Relaxed structures from a DFT study of these cases:
- an inhibitor layer of (dimethylamino)trimethylsilane (bound by SiMe3(NMe2) → SiC5H14N* + ½ H2) on bare Cu(110)
- a full inhibitor layer of (dimethylamino)trimethylsilane (bound by SiMe3(NMe2) → SiC5H14N* + ½ H2) on bare Cu(110)

They can include metastable forms and reference structures, such as a clean host or a free molecule. Learned potentials proposed many of the starting structures, and made any amorphous part.

A slab (C5Cu72H14NSi), relaxed in r2SCAN+rVV10 with the first 24 atoms held:
93
Lattice="10.07 0 0 0 10.6809 0 0 0 25" pbc="T T F"
Cu 1.259 1.78 6
Cu 3.776 1.78 6
Cu 6.294 1.78 6
Cu 8.811 1.78 6
Cu 1.259 5.34 6
Cu 3.776 5.34 6
Cu 6.294 5.34 6
Cu 8.811 5.34 6
Cu 1.259 8.901 6
Cu 3.776 8.901 6
Cu 6.294 8.901 6
Cu 8.811 8.901 6
Cu 0 0 7.259
Cu 2.518 0 7.259
Cu 5.035 0 7.259
Cu 7.552 0 7.259
Cu 0 3.56 7.259
Cu 2.518 3.56 7.259
Cu 5.035 3.56 7.259
Cu 7.552 3.56 7.259
Cu 0 7.121 7.259
Cu 2.518 7.121 7.259
Cu 5.035 7.121 7.259
Cu 7.552 7.121 7.259
Cu 1.259 1.781 8.505
Cu 3.779 1.783 8.508
Cu 6.294 1.784 8.501
Cu 8.811 1.779 8.505
Cu 1.258 5.335 8.506
Cu 3.775 5.334 8.51
Cu 6.299 5.342 8.51
Cu 8.808 5.341 8.505
Cu 1.259 8.904 8.5
Cu 3.776 8.901 8.503
Cu 6.298 8.896 8.493
Cu 8.807 8.902 8.496
Cu 0.003 7.111 9.742
Cu 2.518 7.113 9.75
Cu 5.034 7.112 9.743
Cu 0.004 0.007 9.78
Cu 2.519 0.01 9.752
Cu 5.038 0.006 9.752
Cu 7.548 0.005 9.775
Cu 2.517 3.55 9.757
Cu 0.001 3.562 9.758
Cu 5.041 3.562 9.757
Cu 7.551 3.562 9.761
Cu 7.549 7.114 9.82
Cu 8.812 1.784 11.043
Cu 1.267 8.918 11.041
Cu 3.77 8.908 11.037
Cu 6.289 8.909 11.018
Cu 8.824 8.883 10.992
Cu 1.243 1.764 11.078
Cu 3.776 1.785 11.059
Cu 6.309 1.76 11.069
Cu 1.272 5.323 11.055
Cu 3.78 5.323 11.068
Cu 6.305 5.355 11.082
Cu 8.805 5.355 11.069
Cu 0.05 7.121 12.139
Cu 2.508 0.002 12.188
Cu 5.031 0.003 12.172
Cu 2.516 3.547 12.202
Cu 5.049 3.55 12.196
Cu 7.556 3.56 12.191
Cu 10.067 3.566 12.19
Cu 2.532 7.123 12.184
Cu 5.016 7.128 12.152
Cu 7.559 7.2 12.321
Cu 7.597 10.631 12.262
Cu 10.027 10.652 12.274
C 8.64 10.338 13.973
H 5.236 9.218 14.055
H 9.676 9.955 14.12
H 9.222 5.92 14.35
N 7.756 7.451 14.393
H 9.881 7.574 14.377
H 8.611 0.621 14.501
H 6.869 5.547 14.62
H 5.733 6.893 14.722
C 9.086 6.922 14.768
C 5.757 9.6 14.943
H 5.641 0.008 14.952
C 6.736 6.564 14.999
Si 7.576 9.175 14.952
H 5.242 9.205 15.823
H 9.204 6.862 15.858
H 6.82 6.545 16.094
C 8.126 9.213 16.75
H 9.207 9.112 16.859
H 7.848 10.182 17.174
H 7.645 8.444 17.361
